Relaxed structures: Ia-3 In2O3(100) on I4/mmm Ca2ZnN2(001)

1 cell of In2O3(100) on 8 of Ca2ZnN2(001), with [010] along [1-10]; the film is strained by −0.7% and −0.7% in the plane and +0.8% along its normal. The learned potential PET-MAD placed the film on the substrate, for up to three pairs of terminations. DFT then relaxed up to 6 Å on each side of the interface, with the rest of the substrate held and the rest of the film rigid, and the same atoms of each slab alone.

The interface (64 Ca, 64 In, 64 N, 96 O and 32 Zn atoms), relaxed in r2SCAN+rVV10:
320
Lattice="7.1265 7.1265 0 -7.1265 7.1265 0 0 0 60.48" pbc="T T F"
Ca 0.001 0.001 7.423
Ca -3.562 3.565 7.423
Ca 0.001 3.565 7.423
Ca 3.565 3.565 7.423
Ca -3.562 7.128 7.423
Ca 0.001 7.128 7.423
Ca 3.565 7.128 7.423
Ca 0.001 10.691 7.423
N -1.784 1.784 7.665
N 1.78 1.784 7.665
N -5.347 5.347 7.665
N -1.784 5.347 7.665
N 1.78 5.347 7.665
N 5.343 5.347 7.665
N -1.784 8.911 7.665
N 1.78 8.911 7.665
Zn -1.78 1.784 9.491
Zn 1.783 1.784 9.491
Zn -5.344 5.347 9.491
Zn -1.78 5.347 9.491
Zn 1.783 5.347 9.491
Zn 5.346 5.347 9.491
Zn -1.78 8.91 9.491
Zn 1.783 8.91 9.491
N -1.779 1.78 11.311
N -5.343 5.343 11.311
N -1.779 5.343 11.311
N 1.784 5.343 11.311
N -5.343 8.906 11.311
N -1.779 8.906 11.311
N 1.784 8.906 11.311
N -1.779 12.469 11.311
Ca 0 -0.001 11.514
Ca -3.563 3.562 11.514
Ca 0 3.562 11.514
Ca 3.564 3.562 11.514
Ca -3.563 7.126 11.514
Ca 0 7.126 11.514
Ca 3.564 7.126 11.514
Ca 0 10.689 11.514
Ca -1.782 1.782 13.68
Ca 1.782 1.782 13.68
Ca -5.345 5.345 13.68
Ca -1.782 5.345 13.68
Ca 1.782 5.345 13.68
Ca 5.345 5.345 13.68
Ca -1.782 8.908 13.68
Ca 1.782 8.908 13.68
N 0 0 13.893
N -3.563 3.563 13.893
N 0 3.563 13.893
N 3.563 3.563 13.893
N -3.563 7.127 13.893
N 0 7.127 13.893
N 3.563 7.127 13.893
N 0 10.69 13.893
Zn 0 0 15.719
Zn -3.563 3.563 15.719
Zn 0 3.563 15.719
Zn 3.563 3.563 15.719
Zn -3.563 7.127 15.719
Zn 0 7.127 15.719
Zn 3.563 7.127 15.719
Zn 0 10.69 15.719
N 0 0 17.546
N -3.563 3.563 17.546
N 0 3.563 17.546
N 3.563 3.563 17.546
N -3.563 7.127 17.546
N 0 7.127 17.546
N 3.563 7.127 17.546
N 0 10.69 17.546
Ca -1.782 1.782 17.758
Ca 1.782 1.782 17.758
Ca -5.345 5.345 17.758
Ca -1.782 5.345 17.758
Ca 1.782 5.345 17.758
Ca 5.345 5.345 17.758
Ca -1.782 8.908 17.758
Ca 1.782 8.908 17.758
Ca 0 0 19.945
Ca -3.563 3.563 19.945
Ca 0 3.563 19.945
Ca 3.563 3.563 19.945
Ca -3.563 7.127 19.945
Ca 0 7.127 19.945
Ca 3.563 7.127 19.945
Ca 0 10.69 19.945
N -1.782 1.782 20.158
N 1.782 1.782 20.158
N -5.345 5.345 20.158
N -1.782 5.345 20.158
N 1.782 5.345 20.158
N 5.345 5.345 20.158
N -1.782 8.908 20.158
N 1.782 8.908 20.158
Zn -1.782 1.782 21.984
Zn 1.782 1.782 21.984
Zn -5.345 5.345 21.984
Zn -1.782 5.345 21.984
Zn 1.782 5.345 21.984
Zn 5.345 5.345 21.984
Zn -1.782 8.908 21.984
Zn 1.782 8.908 21.984
N -1.782 1.782 23.811
N 1.782 1.782 23.811
N -5.345 5.345 23.811
N -1.782 5.345 23.811
N 1.782 5.345 23.811
N 5.345 5.345 23.811
N -1.782 8.908 23.811
N 1.782 8.908 23.811
Ca 0 0 24.023
Ca -3.563 3.563 24.023
Ca 0 3.563 24.023
Ca 3.563 3.563 24.023
Ca -3.563 7.127 24.023
Ca 0 7.127 24.023
Ca 3.563 7.127 24.023
Ca 0 10.69 24.023
Ca 1.78 1.793 26.204
Ca 1.762 5.378 26.17
Ca -1.761 8.95 26.214
Ca 1.758 8.907 26.206
Ca 5.317 8.928 26.179
Ca 1.767 12.473 26.205
Ca -1.794 5.351 26.256
N 0.003 7.115 26.316
N 3.561 7.113 26.324
N -3.56 10.687 26.312
Ca -1.768 12.434 26.266
N -3.517 3.567 26.425
N -3.574 7.14 26.413
N 7.11 7.117 26.399
N 0.003 3.559 26.48
N 0.055 10.681 26.585
Zn 3.377 3.663 28.098
Zn 3.513 7.14 28.127
Zn -0.033 7.292 28.117
Zn 7.043 7.191 28.191
Zn -3.589 7.275 28.224
Zn 3.181 10.657 28.2
Zn 0.062 3.642 28.3
Zn 0.243 10.712 28.52
N 2.12 10.566 29.69
N 3.2 3.715 29.865
N 3.52 7.272 29.908
N -0.177 7.591 29.866
N 0.094 0.459 29.953
N -3.677 7.413 30.039
Ca 5.203 8.993 29.98
N 0.236 3.661 30.11
N -0.766 11.318 30.058
Ca -5.445 5.773 30.18
Ca -2.084 9.313 30.214
Ca 1.622 5.419 30.546
O -2.369 4.07 30.6
Ca -1.771 6.212 30.625
Ca 1.72 8.455 30.719
Ca 1.865 2.023 30.778
Ca 4.453 5.341 30.785
In 3.148 10.814 31.746
In 6.735 7.181 31.899
In -0.751 3.775 32.01
In -0.356 10.973 32.053
O -1.475 1.728 32.33
O 1.567 11.973 32.385
O 2.787 5.901 32.618
O -2.554 10.648 32.606
O -0.633 5.919 32.683
O 2.726 9.072 32.809
O -5.747 7.651 32.905
O 1.016 3.615 33.134
O -0.313 9.214 33.168
O -0.843 12.779 33.219
O -2.517 3.947 33.389
In 4.306 5.306 34.013
In 1.168 5.616 33.971
In 4.562 9.079 34.139
In -2.212 9.323 34.182
In 1.23 12.943 34.214
In -2.029 5.736 34.292
In 1.011 1.979 34.369
In 1.365 9.354 34.36
O 4.751 7.162 35.095
O -3.956 5.635 35.165
O 1.112 7.464 35.154
O -4.187 9.269 35.153
O -2.029 7.592 35.412
O 0.903 11.159 35.44
O -0.798 2.334 35.459
O -0.414 5.25 35.54
O 2.725 5.284 35.513
O -2.018 10.962 35.508
O -6.152 7.319 35.696
O 3.081 9.377 35.693
In 2.966 7.286 36.379
In -4.075 7.427 36.39
In 3.237 3.624 36.728
In -0.324 7.132 36.723
In 6.248 7.622 36.696
In 2.751 11.215 36.719
In -0.586 3.802 37.062
In -0.57 10.989 37.051
O -2.623 3.661 37.828
O 1.46 4.005 37.827
O -0.753 8.915 37.828
O -0.414 13.001 37.829
O -4.245 5.939 37.912
O 1.524 7.301 37.912
O 4.439 7.491 37.913
O -4.046 8.85 37.913
O -0.417 1.984 38.274
O -0.747 5.68 38.273
O 1.27 10.797 38.272
O -2.433 11.121 38.274
In 1.443 2.29 39.259
In -2.606 5.374 39.259
In 1.2 5.614 39.259
In 5.007 5.854 39.259
In 0.957 8.938 39.259
In -2.364 9.177 39.259
In 4.763 9.178 39.259
In 1.201 12.74 39.258
O 3.146 5.548 40.244
O -2.294 7.233 40.245
O -5.995 7.558 40.245
O 2.816 9.242 40.245
O -2.04 3.737 40.607
O 0.876 3.928 40.605
O -0.681 9.502 40.605
O -0.481 12.414 40.606
O -4.314 5.352 40.69
O 0.939 7.225 40.691
O 5.024 7.567 40.691
O -3.978 9.439 40.689
In -4.144 7.395 41.476
In 2.982 7.394 41.474
In 2.745 4.074 41.814
In 6.783 7.154 41.816
In -0.819 7.636 41.816
In 3.219 10.717 41.816
In -0.58 3.831 42.155
In -0.581 10.959 42.156
O -0.753 1.788 42.941
O -0.414 5.874 42.942
O -2.623 10.788 42.941
O 1.46 11.131 42.941
O 2.882 5.939 43.025
O -5.602 7.301 43.025
O -2.687 7.491 43.026
O 3.081 8.85 43.026
O 1.27 3.67 43.386
O -2.433 3.995 43.387
O -0.417 9.111 43.387
O -0.747 12.806 43.386
In 0.957 1.812 44.372
In 4.521 5.374 44.372
In 1.201 5.614 44.371
In -2.12 5.854 44.373
In -2.363 9.178 44.372
In 4.763 9.177 44.372
In 1.443 9.416 44.372
In 1.2 12.741 44.372
O -3.98 5.548 45.357
O 4.832 7.233 45.358
O 1.131 7.558 45.358
O -4.31 9.242 45.358
O -0.681 2.376 45.718
O -0.481 5.288 45.719
O -2.04 10.863 45.72
O 0.876 11.054 45.718
O 2.813 5.352 45.803
O -6.187 7.225 45.804
O -2.103 7.567 45.804
O 3.149 9.439 45.802
In -4.149 7.419 46.58
In 2.968 7.369 46.59
In 3.245 3.601 46.947
In -0.348 7.159 46.915
In 6.3 7.58 46.898
In 2.733 11.222 46.895
In -0.558 3.802 47.245
In -0.57 11.073 47.254
O -0.703 8.99 47.922
O 1.448 3.94 48.048
O -2.606 3.635 48.13
O -4.301 5.953 48.063
O 4.422 7.378 48.127
O -0.318 13.053 48.076
O 1.496 7.245 48.24
O -3.992 8.881 48.189
O 1.305 10.868 48.424
O -0.468 1.928 48.494
O -0.746 5.617 48.474
O -2.423 11.169 48.517
In -2.687 5.446 49.305
In 0.982 9.063 49.337
In 1.389 2.083 49.42
In 4.694 9.067 49.386
In 1.118 5.524 49.499
In -2.209 9.25 49.465
In 5.236 5.871 49.607
In 1.26 12.649 49.729
O -2.179 7.245 50.203
O 2.793 9.241 50.322
O 3.205 5.559 50.45
O -5.599 7.521 50.578
O 0.924 3.744 50.747
O -4.052 5.176 50.847
O -0.463 9.309 50.779
O -0.453 12.146 50.756
O 4.981 7.661 50.953
In 2.975 7.494 51.341
O -3.423 9.358 51.296
O 1.025 6.765 51.452
In 2.768 3.922 51.567
In -3.851 7.149 51.66
In -0.848 7.626 51.881
O -2.373 7.168 53.091

The strained slab of Ia-3 In2O3(100) alone (64 In and 96 O atoms), relaxed in r2SCAN+rVV10:
160
Lattice="7.1265 7.1265 0 -7.1265 7.1265 0 0 0 35.84" pbc="T T F"
O -2.344 4.103 6.656
In 3.255 10.767 7.861
In -0.868 4.073 8.084
In 6.779 7.309 8.124
O 1.381 11.609 8.312
O -1.279 1.866 8.448
In -0.582 10.9 8.373
O -2.587 10.71 8.782
O -0.666 6.05 8.891
O 2.867 9.084 8.946
O 2.855 6.241 8.999
O -5.657 7.499 8.998
O 0.879 3.714 9.16
O -0.806 12.824 9.277
O -0.393 9.167 9.421
O -2.523 3.986 9.533
In 1.155 5.722 9.994
In 4.287 5.368 10.117
In 1.266 12.845 10.241
In 1.005 2.026 10.318
In 4.61 9.093 10.251
In -2.29 9.305 10.339
In -2.034 5.795 10.424
In 1.424 9.305 10.384
O -3.978 5.623 11.249
O 4.828 7.188 11.226
O -4.256 9.304 11.239
O 1.097 7.507 11.311
O -0.737 2.354 11.546
O 0.912 11.127 11.506
O -2.115 7.609 11.604
O -2.023 10.977 11.616
O -0.43 5.287 11.672
O 2.722 5.31 11.683
O -6.171 7.296 11.703
O 3.11 9.378 11.805
In 2.973 7.292 12.472
In -4.159 7.435 12.483
In 3.231 3.652 12.832
In -0.328 7.144 12.83
In 6.279 7.635 12.782
In 2.754 11.203 12.809
In -0.573 3.816 13.145
In -0.564 10.993 13.135
O -2.621 3.67 13.931
O 1.463 4.013 13.931
O -0.75 8.923 13.931
O -0.412 13.009 13.932
O -4.242 5.947 14.016
O 1.527 7.31 14.016
O 4.442 7.499 14.017
O -4.043 8.858 14.016
O -0.415 1.992 14.377
O -0.744 5.688 14.377
O 1.272 10.805 14.376
O -2.431 11.129 14.377
In 1.445 2.298 15.362
In -2.603 5.382 15.362
In 1.202 5.622 15.363
In 5.009 5.862 15.363
In 0.96 8.946 15.363
In -2.361 9.185 15.363
In 4.766 9.186 15.363
In 1.203 12.749 15.362
O 3.149 5.556 16.348
O -2.292 7.242 16.348
O -5.993 7.566 16.349
O 2.819 9.251 16.349
O -2.037 3.745 16.711
O 0.879 3.936 16.709
O -0.678 9.511 16.709
O -0.479 12.422 16.71
O -4.311 5.36 16.794
O 0.942 7.233 16.794
O 5.026 7.576 16.794
O -3.975 9.447 16.793
In -4.141 7.403 17.579
In 2.985 7.402 17.578
In 2.748 4.082 17.918
In 6.785 7.162 17.919
In -0.816 7.644 17.919
In 3.221 10.725 17.919
In -0.578 3.839 18.259
In -0.579 10.967 18.26
O -0.75 1.796 19.045
O -0.412 5.882 19.046
O -2.621 10.796 19.045
O 1.463 11.139 19.044
O 2.884 5.947 19.129
O -5.599 7.31 19.129
O -2.684 7.499 19.13
O 3.083 8.858 19.13
O 1.272 3.679 19.489
O -2.431 4.003 19.491
O -0.415 9.119 19.491
O -0.744 12.814 19.49
In 0.96 1.82 20.476
In 4.523 5.382 20.476
In 1.203 5.622 20.475
In -2.117 5.862 20.476
In -2.361 9.186 20.476
In 4.766 9.185 20.476
In 1.445 9.424 20.476
In 1.202 12.749 20.476
O -3.978 5.556 21.461
O 4.835 7.241 21.462
O 1.134 7.566 21.462
O -4.308 9.251 21.462
O -0.678 2.384 21.822
O -0.479 5.296 21.823
O -2.037 10.872 21.824
O 0.879 11.062 21.822
O 2.815 5.36 21.907
O -6.185 7.233 21.908
O -2.1 7.576 21.907
O 3.151 9.447 21.906
In -4.147 7.427 22.683
In 2.97 7.377 22.694
In -0.346 7.168 23.019
In 6.302 7.588 23.002
In 2.736 11.23 22.999
In 3.248 3.609 23.051
In -0.556 3.81 23.349
In -0.568 11.081 23.357
O -0.701 8.998 24.026
O -2.603 3.643 24.234
O 1.45 3.948 24.152
O -4.298 5.961 24.167
O 4.425 7.387 24.231
O -0.316 13.061 24.179
O 1.498 7.253 24.344
O -3.989 8.889 24.293
O 1.307 10.876 24.527
O -0.465 1.936 24.598
O -0.743 5.625 24.578
O -2.42 11.177 24.621
In -2.684 5.454 25.409
In 0.984 9.071 25.44
In 1.391 2.091 25.524
In 4.696 9.075 25.489
In 1.121 5.532 25.602
In -2.206 9.259 25.569
In 5.239 5.88 25.711
In 1.263 12.657 25.833
O -2.176 7.253 26.307
O 2.796 9.249 26.426
O 3.208 5.567 26.554
O -5.596 7.529 26.682
O 0.927 3.752 26.851
O -0.46 9.318 26.882
O -0.451 12.155 26.859
O -4.05 5.185 26.951
O 4.984 7.67 27.056
In 2.978 7.502 27.444
O -3.421 9.367 27.4
O 1.028 6.773 27.556
In 2.771 3.931 27.671
In -3.848 7.157 27.764
In -0.846 7.634 27.985
O -2.371 7.176 29.195

The interface (64 Ca, 64 In, 64 N, 96 O and 32 Zn atoms), relaxed in r2SCAN+rVV10:
320
Lattice="7.1265 7.1265 0 -7.1265 7.1265 0 0 0 60.48" pbc="T T F"
Ca 0.001 0.001 7.036
Ca -3.562 3.565 7.036
Ca 0.001 3.565 7.036
Ca 3.565 3.565 7.036
Ca -3.562 7.128 7.036
Ca 0.001 7.128 7.036
Ca 3.565 7.128 7.036
Ca 0.001 10.691 7.036
N -1.784 1.784 7.278
N 1.78 1.784 7.278
N -5.347 5.347 7.278
N -1.784 5.347 7.278
N 1.78 5.347 7.278
N 5.343 5.347 7.278
N -1.784 8.911 7.278
N 1.78 8.911 7.278
Zn -1.78 1.784 9.105
Zn 1.783 1.784 9.105
Zn -5.344 5.347 9.105
Zn -1.78 5.347 9.105
Zn 1.783 5.347 9.105
Zn 5.346 5.347 9.105
Zn -1.78 8.91 9.105
Zn 1.783 8.91 9.105
N -1.779 1.78 10.925
N -5.343 5.343 10.925
N -1.779 5.343 10.925
N 1.784 5.343 10.925
N -5.343 8.906 10.925
N -1.779 8.906 10.925
N 1.784 8.906 10.925
N -1.779 12.469 10.925
Ca 0 -0.001 11.127
Ca -3.563 3.562 11.127
Ca 0 3.562 11.127
Ca 3.564 3.562 11.127
Ca -3.563 7.126 11.127
Ca 0 7.126 11.127
Ca 3.564 7.126 11.127
Ca 0 10.689 11.127
Ca -1.782 1.782 13.294
Ca 1.782 1.782 13.294
Ca -5.345 5.345 13.294
Ca -1.782 5.345 13.294
Ca 1.782 5.345 13.294
Ca 5.345 5.345 13.294
Ca -1.782 8.908 13.294
Ca 1.782 8.908 13.294
N 0 0 13.507
N -3.563 3.563 13.507
N 0 3.563 13.507
N 3.563 3.563 13.507
N -3.563 7.127 13.507
N 0 7.127 13.507
N 3.563 7.127 13.507
N 0 10.69 13.507
Zn 0 0 15.333
Zn -3.563 3.563 15.333
Zn 0 3.563 15.333
Zn 3.563 3.563 15.333
Zn -3.563 7.127 15.333
Zn 0 7.127 15.333
Zn 3.563 7.127 15.333
Zn 0 10.69 15.333
N 0 0 17.159
N -3.563 3.563 17.159
N 0 3.563 17.159
N 3.563 3.563 17.159
N -3.563 7.127 17.159
N 0 7.127 17.159
N 3.563 7.127 17.159
N 0 10.69 17.159
Ca -1.782 1.782 17.372
Ca 1.782 1.782 17.372
Ca -5.345 5.345 17.372
Ca -1.782 5.345 17.372
Ca 1.782 5.345 17.372
Ca 5.345 5.345 17.372
Ca -1.782 8.908 17.372
Ca 1.782 8.908 17.372
Ca 0 0 19.559
Ca -3.563 3.563 19.559
Ca 0 3.563 19.559
Ca 3.563 3.563 19.559
Ca -3.563 7.127 19.559
Ca 0 7.127 19.559
Ca 3.563 7.127 19.559
Ca 0 10.69 19.559
N -1.782 1.782 19.771
N 1.782 1.782 19.771
N -5.345 5.345 19.771
N -1.782 5.345 19.771
N 1.782 5.345 19.771
N 5.345 5.345 19.771
N -1.782 8.908 19.771
N 1.782 8.908 19.771
Zn -1.782 1.782 21.598
Zn 1.782 1.782 21.598
Zn -5.345 5.345 21.598
Zn -1.782 5.345 21.598
Zn 1.782 5.345 21.598
Zn 5.345 5.345 21.598
Zn -1.782 8.908 21.598
Zn 1.782 8.908 21.598
N -1.782 1.782 23.424
N 1.782 1.782 23.424
N -5.345 5.345 23.424
N -1.782 5.345 23.424
N 1.782 5.345 23.424
N 5.345 5.345 23.424
N -1.782 8.908 23.424
N 1.782 8.908 23.424
Ca 0 0 23.637
Ca -3.563 3.563 23.637
Ca 0 3.563 23.637
Ca 3.563 3.563 23.637
Ca -3.563 7.127 23.637
Ca 0 7.127 23.637
Ca 3.563 7.127 23.637
Ca 0 10.69 23.637
N 0.001 3.567 25.757
Ca -1.789 5.344 25.807
Ca 1.785 5.346 25.8
Ca -5.338 8.905 25.808
Ca 5.338 8.904 25.802
Ca -5.345 5.346 25.889
Ca 5.346 5.347 25.876
Ca -1.783 8.902 25.889
Ca 1.778 8.901 25.876
N -3.564 7.125 26.03
N -0.002 7.134 26
N 3.563 7.125 25.981
N 0 14.244 25.999
N -3.554 10.689 26.123
N 3.552 10.686 26.125
N -0.001 10.688 26.371
Zn -0.003 3.553 27.512
Zn 3.558 7.117 27.804
Zn 0.003 7.154 27.825
Zn -0.011 14.206 27.825
Zn -3.567 7.118 27.864
Zn 3.435 10.64 27.964
Zn -3.444 10.716 27.962
Zn -0.003 10.679 28.223
N -0.011 3.531 29.227
N 0.002 7.112 29.631
N 3.553 7.103 29.601
N -0.017 14.221 29.632
N -3.57 7.105 29.677
Ca 1.671 1.774 29.833
Ca -1.687 5.314 29.827
N 3.263 10.584 29.792
N -3.287 10.75 29.791
Ca -1.69 1.847 29.873
Ca 1.673 5.237 29.863
N -0.012 10.665 30.113
Ca -5.319 5.456 30.223
Ca 5.273 5.601 30.186
Ca 1.838 8.605 30.2
Ca -1.823 8.759 30.227
O 1.524 3.462 31.253
O -1.546 3.636 31.253
In -3.371 3.487 32.083
In 3.348 3.61 32.085
In -0.01 10.675 32.185
O -2.114 9.598 32.536
O 2.089 11.751 32.535
In -0.011 3.55 32.62
O 3.649 5.449 33.049
O 3.45 8.775 33.047
O -0.098 1.469 33.212
O 0.072 5.63 33.213
O 0.278 9.101 33.517
O -0.303 12.248 33.518
O 1.925 3.434 33.84
O -1.95 3.662 33.839
In 1.822 5.437 34.433
In 5.279 8.786 34.432
In -1.632 8.943 34.491
In 1.607 12.406 34.49
In 5.062 5.159 34.567
In 2.039 9.065 34.567
In 1.421 1.645 34.683
In -1.446 5.452 34.682
O -3.473 5.346 35.45
O 5.392 6.96 35.52
O 1.709 7.264 35.521
O -3.679 8.877 35.45
O -5.675 6.932 35.801
O -1.477 7.291 35.8
O -1.487 10.586 35.827
O 1.46 10.763 35.827
O -0.209 2.085 35.957
O 0.182 5.012 35.957
O 3.391 5.102 35.968
O 3.71 9.121 35.968
In -3.576 7.111 36.7
In 3.551 7.112 36.768
In -3.355 10.429 37.047
In 3.329 10.92 37.047
In 0.248 6.864 37.088
In 6.852 7.359 37.088
In -0.013 3.548 37.449
In -0.014 10.674 37.415
O -2.055 3.378 38.19
O 2.029 3.721 38.189
O -0.184 8.631 38.19
O 0.154 12.717 38.191
O -3.676 5.655 38.274
O 2.093 7.018 38.274
O 5.008 7.207 38.275
O -3.477 8.566 38.275
O 0.151 1.701 38.636
O -0.178 5.396 38.635
O 1.838 10.513 38.634
O -1.865 10.838 38.636
In -2.037 5.09 39.621
In 1.768 5.331 39.621
In 1.526 8.655 39.621
In -1.795 8.893 39.621
In 5.332 8.894 39.621
In -5.115 9.133 39.621
In 1.769 12.457 39.62
In -1.551 12.696 39.621
O 3.715 5.264 40.606
O -1.725 6.95 40.607
O -5.427 7.274 40.607
O 3.385 8.959 40.607
O -1.472 3.453 40.969
O 1.445 3.644 40.967
O -0.112 9.219 40.967
O 0.087 12.131 40.968
O -3.745 5.068 41.052
O 1.508 6.942 41.053
O 5.592 7.284 41.053
O -3.409 9.155 41.051
In -3.575 7.112 41.838
In 3.551 7.111 41.836
In 3.314 3.79 42.176
In -0.25 7.352 42.178
In 3.787 10.433 42.178
In 0.225 13.997 42.178
In -0.012 3.547 42.517
In -0.013 10.675 42.518
O -0.184 1.505 43.303
O 0.154 5.591 43.304
O -2.055 10.504 43.303
O 2.029 10.848 43.303
O 3.45 5.655 43.387
O -5.034 7.018 43.387
O -2.119 7.207 43.388
O 3.649 8.566 43.388
O 1.838 3.387 43.748
O -1.865 3.711 43.749
O 0.151 8.827 43.749
O -0.178 12.523 43.748
In 1.526 1.528 44.734
In 5.089 5.09 44.734
In 1.769 5.33 44.733
In -1.551 5.57 44.735
In -1.795 8.894 44.734
In 5.332 8.893 44.734
In 2.011 9.132 44.734
In 1.768 12.457 44.734
O -3.412 5.264 45.719
O 5.401 6.95 45.72
O 1.7 7.274 45.72
O -3.742 8.959 45.72
O -0.113 2.092 46.08
O 0.087 5.004 46.081
O -1.472 10.58 46.082
O 1.445 10.771 46.08
O 3.381 5.068 46.165
O -5.619 6.942 46.166
O -1.534 7.284 46.166
O 3.717 9.155 46.164
In -3.577 7.112 46.908
In 3.551 7.112 46.938
In 0.207 6.903 47.296
In 6.895 7.32 47.297
In -3.329 10.428 47.279
In 3.301 10.922 47.278
In -0.013 10.675 47.602
In -0.013 3.549 47.653
O -3.748 5.647 48.396
O -3.408 8.576 48.398
O -0.195 8.669 48.381
O 0.168 12.682 48.381
O 2.08 7.077 48.518
O 5.021 7.15 48.52
O -2.06 3.42 48.566
O 2.034 3.682 48.566
O 1.851 10.517 48.817
O -1.879 10.836 48.816
O 0.113 1.746 48.909
O -0.139 5.354 48.908
In -2.166 5.267 49.755
In 1.831 5.4 49.786
In 1.468 8.748 49.836
In 5.272 8.826 49.785
In -4.987 8.96 49.757
In -1.494 12.603 49.836
In -1.814 9.013 49.938
In 1.787 12.337 49.942
O -1.674 7.028 50.633
O -5.481 7.199 50.631
O 3.717 5.34 50.714
O 3.384 8.895 50.715
O -3.641 5.125 51.216
O -3.512 9.107 51.215
O -0.027 9.192 51.187
O -0.002 12.165 51.191
O 1.48 6.707 51.556
O 5.621 7.527 51.559
In 3.551 7.117 51.714
In -3.576 7.115 52.227
In -6.764 6.776 52.268
In -0.391 7.454 52.267
O -5.257 7.116 53.483
O -1.895 7.106 53.481

The strained slab of Ia-3 In2O3(100) alone (64 In and 96 O atoms), relaxed in r2SCAN+rVV10:
160
Lattice="7.1265 7.1265 0 -7.1265 7.1265 0 0 0 35.84" pbc="T T F"
O 1.675 3.531 6.625
O -1.707 3.566 6.625
In -3.209 3.217 7.84
In -0.016 3.548 7.845
In 3.177 3.881 7.84
In -0.016 10.675 8.334
O -2.087 10.262 8.544
O 2.055 11.09 8.543
O -0.085 1.571 8.882
O 0.053 5.526 8.882
O 3.532 5.627 8.911
O 3.562 8.597 8.911
O 0.151 8.938 9.402
O -0.183 12.413 9.402
O 1.925 3.459 9.493
O -1.957 3.638 9.493
In 1.75 5.448 10.158
In 5.344 8.775 10.157
In 1.392 1.699 10.339
In 5.027 5.177 10.261
In -1.424 5.397 10.338
In -1.73 8.971 10.311
In 2.067 9.046 10.261
In 1.697 12.379 10.311
O -3.457 5.32 11.187
O -3.701 8.902 11.188
O 5.409 6.949 11.282
O 1.686 7.274 11.282
O -5.633 6.977 11.535
O -1.526 7.245 11.534
O -1.492 10.63 11.595
O 1.46 10.719 11.594
O -0.183 2.084 11.699
O 0.151 5.012 11.698
O 3.367 5.103 11.725
O 3.728 9.12 11.725
In -3.579 7.111 12.438
In 3.548 7.111 12.491
In 0.234 6.867 12.813
In 6.86 7.356 12.813
In -3.362 10.463 12.796
In 3.33 10.886 12.795
In -0.016 3.548 13.186
In -0.016 10.674 13.156
O -2.057 3.377 13.933
O 2.026 3.721 13.932
O -0.187 8.631 13.933
O 0.151 12.717 13.934
O -3.679 5.655 14.017
O 2.09 7.017 14.017
O 5.005 7.207 14.018
O -3.48 8.566 14.018
O 0.148 1.7 14.379
O -0.181 5.396 14.378
O 1.836 10.513 14.377
O -1.868 10.837 14.379
In -2.04 5.089 15.364
In 1.766 5.33 15.364
In 1.523 8.654 15.364
In -1.798 8.893 15.364
In 5.329 8.893 15.364
In -5.118 9.132 15.364
In 1.766 12.456 15.363
In -1.554 12.696 15.364
O 3.712 5.263 16.349
O -1.728 6.949 16.35
O -5.43 7.274 16.35
O 3.382 8.958 16.35
O -1.474 3.453 16.712
O 1.442 3.644 16.71
O -0.115 9.218 16.71
O 0.084 12.13 16.711
O -3.748 5.068 16.795
O 1.505 6.941 16.796
O 5.589 7.283 16.796
O -3.412 9.155 16.794
In -3.578 7.111 17.581
In 3.548 7.11 17.579
In 3.311 3.79 17.919
In -0.253 7.351 17.921
In 3.784 10.433 17.921
In 0.222 13.996 17.921
In -0.014 3.547 18.26
In -0.016 10.674 18.261
O -0.187 1.504 19.046
O 0.152 5.59 19.047
O -2.058 10.504 19.046
O 2.026 10.847 19.046
O 3.448 5.655 19.13
O -5.036 7.017 19.13
O -2.121 7.207 19.131
O 3.646 8.566 19.131
O 1.836 3.386 19.491
O -1.868 3.71 19.492
O 0.148 8.827 19.492
O -0.181 12.522 19.491
In 1.523 1.528 20.477
In 5.087 5.089 20.477
In 1.766 5.33 20.476
In -1.554 5.569 20.478
In -1.798 8.893 20.477
In 5.329 8.893 20.477
In 2.008 9.132 20.477
In 1.765 12.457 20.477
O -3.415 5.263 21.462
O 5.398 6.949 21.463
O 1.697 7.274 21.463
O -3.744 8.958 21.463
O -0.115 2.092 21.823
O 0.084 5.004 21.824
O -1.474 10.579 21.825
O 1.442 10.77 21.823
O 3.378 5.068 21.908
O -5.621 6.941 21.909
O -1.537 7.283 21.909
O 3.715 9.155 21.907
In -3.579 7.111 22.651
In 3.548 7.111 22.681
In 0.204 6.903 23.039
In 6.892 7.32 23.04
In -3.332 10.427 23.022
In 3.298 10.922 23.021
In -0.016 10.675 23.345
In -0.016 3.548 23.396
O -3.751 5.647 24.139
O -3.411 8.575 24.141
O -0.197 8.669 24.124
O 0.166 12.681 24.124
O -2.063 3.419 24.309
O 2.031 3.682 24.309
O 2.077 7.077 24.261
O 5.018 7.15 24.263
O 1.848 10.517 24.559
O -1.882 10.835 24.559
O 0.111 1.745 24.652
O -0.141 5.354 24.651
In -2.169 5.267 25.498
In 1.828 5.4 25.529
In 5.269 8.825 25.528
In -4.99 8.96 25.5
In 1.465 8.748 25.579
In -1.497 12.602 25.579
In -1.817 9.013 25.681
In 1.784 12.336 25.685
O -1.677 7.028 26.376
O -5.484 7.198 26.374
O 3.714 5.34 26.457
O 3.382 8.894 26.458
O -0.029 9.192 26.93
O -0.005 12.164 26.934
O -3.644 5.124 26.959
O -3.515 9.107 26.957
O 1.477 6.706 27.299
O 5.618 7.527 27.302
In 3.548 7.116 27.457
In -6.766 6.776 28.011
In -3.579 7.115 27.97
In -0.393 7.454 28.01
O -5.26 7.116 29.226
O -1.898 7.105 29.224
